Relaxed surfaces of CeU3O8 (Cmmm)

Miller indices refer to the conventional cell with roughly a = 7.7 Å, b = 10.9 Å, c = 3.8 Å. A slab's termination, or an adsorbate's site, needn't be the most stable one. Unless it was free, the lattice is the bulk crystal's, which may come from another functional.

A (110) slab (2 Ce, 16 O and 6 U atoms, net moment 12 μB), relaxed in r2SCAN with the first 12 atoms held:
24
Lattice="3.8487 0 0 0 6.6881 0 0 0 26.6569" pbc="T T F"
O 1.924 3.387 11.047
O 0 6.652 11.083
U 1.924 1.108 11.802
U 0 4.452 11.802
O 0 2.251 12.521
O 1.924 5.517 12.556
O 1.924 1.007 14.101
O 0 4.502 14.116
Ce 0 2.215 14.957
U 1.924 5.559 14.957
O 1.924 3.424 15.813
O 0 6.617 15.798
O 0 2.389 7.875
O 1.924 5.369 7.93
Ce 0 6.668 8.638
U 1.924 3.344 8.692
O 1.924 1.201 9.466
O 0 4.401 9.576
O 0 2.2 17.344
O 1.924 5.608 17.316
U 1.924 3.328 18.077
U 0 6.682 18.076
O 1.924 1.132 18.846
O 0 4.465 18.811

A (021) slab (4 Ce, 32 O and 12 U atoms, net moment 24 μB), relaxed in r2SCAN:
48
Lattice="7.7349 0 0 -3.8674 6.6773 0 0 0 26.6557" pbc="T T F"
O 0 2.432 7.77
O 3.867 2.083 7.904
O -1.767 5.596 7.871
O 1.767 5.596 7.871
U 1.963 1.116 8.642
U 5.772 1.116 8.642
U 0 4.438 8.624
Ce 3.867 4.458 8.57
O 0 0.116 9.308
O -1.853 3.333 9.394
O 1.853 3.333 9.394
O 0 6.634 9.51
O 3.867 4.356 10.945
O 0 4.455 10.924
O 1.994 1.169 10.95
O 5.741 1.169 10.95
U -1.933 3.346 11.744
U 1.933 3.346 11.744
Ce 3.867 6.676 11.746
U 0 6.652 11.776
O 0 2.317 12.512
O -1.882 5.517 12.5
O 1.882 5.517 12.5
O 3.867 2.223 12.618
O 0 6.672 14.038
O 3.867 6.578 14.144
O 1.985 3.379 14.155
O 5.75 3.379 14.155
Ce 0 2.22 14.91
U 3.867 2.244 14.88
U -1.935 5.55 14.912
U 1.935 5.55 14.912
O 1.994 1.049 15.705
O 5.741 1.049 15.705
O 3.867 4.441 15.731
O 0 4.539 15.711
O 3.867 2.262 17.146
O 0 2.103 17.348
O -2.014 5.563 17.262
O 2.014 5.563 17.262
U 1.963 1.102 18.013
U 5.772 1.102 18.013
U 3.867 4.458 18.032
Ce 0 4.437 18.086
O 3.867 0.135 18.752
O 2.1 3.3 18.784
O 5.635 3.3 18.784
O 3.867 6.463 18.885

A (100) slab (3 Ce, 24 O and 9 U atoms, net moment 18 μB), relaxed in r2SCAN:
36
Lattice="3.8487 0 0 0 10.9131 0 0 0 27.3314" pbc="T T F"
O 0 3.951 7.888
O 0 1.311 8.051
U 1.924 2.714 8.103
O 1.924 9.752 9.734
Ce 0 5.474 9.834
U 0 0.014 9.864
O 1.924 1.414 9.918
O 1.924 4.004 9.867
O 1.924 6.826 9.921
U 1.924 8.165 11.64
O 0 9.551 11.619
O 0 1.379 11.708
U 1.924 2.746 11.798
O 0 4.133 11.795
O 0 6.877 11.827
O 1.924 1.411 13.666
O 1.924 4.085 13.666
U 0 5.518 13.666
O 1.924 6.717 13.666
O 1.924 9.39 13.666
Ce 0 10.865 13.666
U 1.924 2.746 15.533
O 0 4.133 15.536
O 0 6.877 15.504
O 0 1.379 15.624
U 1.924 8.165 15.692
O 0 9.551 15.712
O 1.924 1.414 17.414
O 1.924 6.826 17.41
U 0 0.014 17.468
O 1.924 4.004 17.464
Ce 0 5.474 17.497
O 1.924 9.752 17.598
U 1.924 2.714 19.229
O 0 1.311 19.28
O 0 3.951 19.443

A (310) slab (5 Ce, 40 O and 15 U atoms, net moment 30 μB), relaxed in r2SCAN with the first 28 atoms held:
60
Lattice="3.8487 0 0 0 16.8203 0 0 0 30.0008" pbc="T T F"
O 1.924 6.581 12.091
O 0 15.016 12.174
O 1.924 9.179 12.705
O 0 0.881 12.808
U 1.924 2.211 13.046
Ce 0 10.621 13.046
O 0 3.54 13.283
O 1.924 12.062 13.386
O 0 6.226 13.918
O 1.924 14.661 14
U 1.924 7.521 14.301
U 0 15.931 14.301
O 1.924 0.381 14.601
O 0 8.816 14.683
O 1.924 2.98 15.215
O 0 11.502 15.318
Ce 0 4.421 15.555
U 1.924 12.831 15.555
O 0 14.161 15.793
O 1.924 5.862 15.896
O 0 0.026 16.427
O 1.924 8.461 16.51
U 1.924 1.321 16.81
U 0 9.731 16.81
O 1.924 11.002 17.11
O 0 2.617 17.192
O 1.924 13.6 17.724
O 0 5.302 17.827
O 0 13.048 7.891
U 1.924 14.434 8.264
O 0 15.671 8.317
O 1.924 10.125 9.02
U 0 11.394 9.362
O 1.924 12.727 9.718
O 0 7.026 10.289
O 1.924 15.313 10.269
U 1.924 8.346 10.58
Ce 0 16.819 10.591
O 0 9.692 10.829
O 1.924 1.244 11.001
O 1.924 4.138 11.469
O 0 12.369 11.455
U 0 5.294 11.796
U 1.924 13.699 11.859
U 1.924 6.7 18.013
Ce 0 15.082 18.065
O 1.924 16.421 18.23
O 0 8.006 18.306
O 0 10.691 18.871
O 1.924 2.459 19.106
U 0 3.594 19.275
U 1.924 11.981 19.27
O 1.924 5.007 19.555
O 0 13.183 19.672
O 1.924 7.563 20.167
Ce 0 8.982 20.538
O 1.924 10.429 20.763
O 0 4.493 21.335
U 1.924 5.875 21.595
O 0 7.04 22.077
